Relaxed surfaces of Pt2TlIn (Pmmn)

Miller indices refer to the conventional cell with roughly a = 4.2 Å, b = 5.6 Å, c = 7.3 Å. A slab's termination, or an adsorbate's site, needn't be the most stable one. Unless it was free, the lattice is the bulk crystal's, which may come from another functional.

A (001) slab (4 In, 8 Pt and 4 Tl atoms), relaxed in r2SCAN:
16
Lattice="4.129 0 0 0 5.564 0 0 0 27.9309" pbc="T T F"
Tl 1.032 1.391 7.294
Pt 3.097 2.809 8.552
Pt 3.097 5.536 8.552
In 1.032 4.173 9.71
In 3.097 1.391 10.853
Pt 1.032 0.012 12.062
Pt 1.032 2.77 12.062
Tl 3.097 4.173 13.375
Tl 1.032 1.391 14.556
Pt 3.097 2.794 15.869
Pt 3.097 5.552 15.869
In 1.032 4.173 17.078
In 3.097 1.391 18.221
Pt 1.032 0.027 19.379
Pt 1.032 2.754 19.379
Tl 3.097 4.173 20.637

A (001) slab with H added as an adsorbate (1 H, 8 In, 16 Pt and 8 Tl atoms), relaxed in r2SCAN with the first 16 atoms held:
33
Lattice="4.129 5.564 0 -4.129 5.564 0 0 0 27.9309" pbc="T T F"
Tl 1.032 1.391 6.044
Tl 1.032 6.955 6.044
Pt -1.032 2.809 7.302
Pt -1.032 5.536 7.302
Pt 3.097 5.536 7.302
Pt -1.032 8.373 7.302
In -3.097 4.173 8.46
In 1.032 4.173 8.46
In -1.032 1.391 9.603
In -1.032 6.955 9.603
Pt 1.032 2.77 10.812
Pt -3.097 5.576 10.812
Pt 1.032 5.576 10.812
Pt 1.032 8.334 10.812
Tl -1.032 4.173 12.125
Tl 3.097 4.173 12.125
Tl 1.032 1.391 13.291
Tl 1.032 6.955 13.301
Pt -1.029 2.791 14.622
Pt -1.035 5.554 14.622
Pt 3.1 5.554 14.622
Pt -1.035 8.355 14.622
In -3.097 4.187 15.82
In 1.032 4.159 15.82
In -1.028 1.391 16.965
In -1.036 6.955 16.965
Pt 1.032 5.58 18.094
Pt 1.032 8.33 18.094
Pt 1.032 2.79 18.224
Pt -3.097 5.556 18.224
H 1.032 1.391 19.248
Tl -1.032 4.173 19.473
Tl 3.097 4.173 19.473

A (001) slab with S added as an adsorbate (8 In, 16 Pt, 1 S and 8 Tl atoms), relaxed in r2SCAN with the first 16 atoms held:
33
Lattice="4.129 5.564 0 -4.129 5.564 0 0 0 27.9309" pbc="T T F"
Tl 1.032 1.391 6.044
Tl 1.032 6.955 6.044
Pt -1.032 2.809 7.302
Pt -1.032 5.536 7.302
Pt 3.097 5.536 7.302
Pt -1.032 8.373 7.302
In -3.097 4.173 8.46
In 1.032 4.173 8.46
In -1.032 1.391 9.603
In -1.032 6.955 9.603
Pt 1.032 2.77 10.812
Pt -3.097 5.576 10.812
Pt 1.032 5.576 10.812
Pt 1.032 8.334 10.812
Tl -1.032 4.173 12.125
Tl 3.097 4.173 12.125
Tl 1.032 1.391 13.291
Tl 1.032 6.954 13.292
Pt -1.042 2.788 14.604
Pt -1.023 5.558 14.605
Pt 3.088 5.558 14.605
Pt -1.022 8.352 14.604
In 1.032 4.141 15.808
In -3.097 4.203 15.809
In -1.03 1.391 16.966
In -1.034 6.955 16.966
Pt 1.032 5.576 18.077
Pt 1.032 8.333 18.078
Pt 1.032 2.828 18.181
Pt -3.097 5.517 18.18
Tl -1.033 4.173 19.681
Tl 3.097 4.173 19.681
S 1.032 1.391 20

A (001) slab with S added as an adsorbate (8 In, 16 Pt, 1 S and 8 Tl atoms), relaxed in r2SCAN with the first 16 atoms held:
33
Lattice="4.129 5.564 0 -4.129 5.564 0 0 0 27.9309" pbc="T T F"
Tl 1.032 1.391 6.044
Tl 1.032 6.955 6.044
Pt -1.032 2.809 7.302
Pt -1.032 5.536 7.302
Pt 3.097 5.536 7.302
Pt -1.032 8.373 7.302
In -3.097 4.173 8.46
In 1.032 4.173 8.46
In -1.032 1.391 9.603
In -1.032 6.955 9.603
Pt 1.032 2.77 10.812
Pt -3.097 5.576 10.812
Pt 1.032 5.576 10.812
Pt 1.032 8.334 10.812
Tl -1.032 4.173 12.125
Tl 3.097 4.173 12.125
Tl -3.08 6.954 13.318
Tl 1.007 6.954 13.317
Pt 3.093 5.48 14.549
Pt -1.036 2.865 14.55
Pt -1.036 5.573 14.721
Pt -1.036 8.336 14.716
In 1.03 4.171 15.938
In 1.026 9.735 15.939
In 3.091 6.954 16.693
In -1.039 6.967 17.128
Pt 0.738 2.787 18.27
Pt -3.426 5.523 18.286
Pt 1.35 5.52 18.286
Pt 1.324 8.357 18.277
S 3.084 6.943 19.413
Tl -1.036 4.792 19.67
Tl -1.036 9.078 19.714

A (001) slab with S added as an adsorbate (8 In, 16 Pt, 1 S and 8 Tl atoms), relaxed in r2SCAN with the first 16 atoms held:
33
Lattice="4.129 5.564 0 -4.129 5.564 0 0 0 27.9309" pbc="T T F"
Tl 1.032 1.391 6.044
Tl 1.032 6.955 6.044
Pt -1.032 2.809 7.302
Pt -1.032 5.536 7.302
Pt 3.097 5.536 7.302
Pt -1.032 8.373 7.302
In -3.097 4.173 8.46
In 1.032 4.173 8.46
In -1.032 1.391 9.603
In -1.032 6.955 9.603
Pt 1.032 2.77 10.812
Pt -3.097 5.576 10.812
Pt 1.032 5.576 10.812
Pt 1.032 8.334 10.812
Tl -1.032 4.173 12.125
Tl 3.097 4.173 12.125
Tl 1.027 1.398 13.297
Tl 1.038 6.962 13.297
Pt -1.032 5.535 14.55
Pt -1.032 2.81 14.597
Pt 3.097 5.566 14.654
Pt -1.032 8.342 14.656
In 1.045 4.182 15.8
In 1.02 9.746 15.8
In -1.032 6.645 16.932
In -1.032 1.635 16.97
Pt -3.329 5.614 18.149
Pt 1.264 5.614 18.149
Pt 1.345 2.777 18.151
Pt 0.719 8.341 18.151
S 3.097 4.302 18.99
Tl -1.032 3.746 19.451
Tl -1.032 6.924 20.214
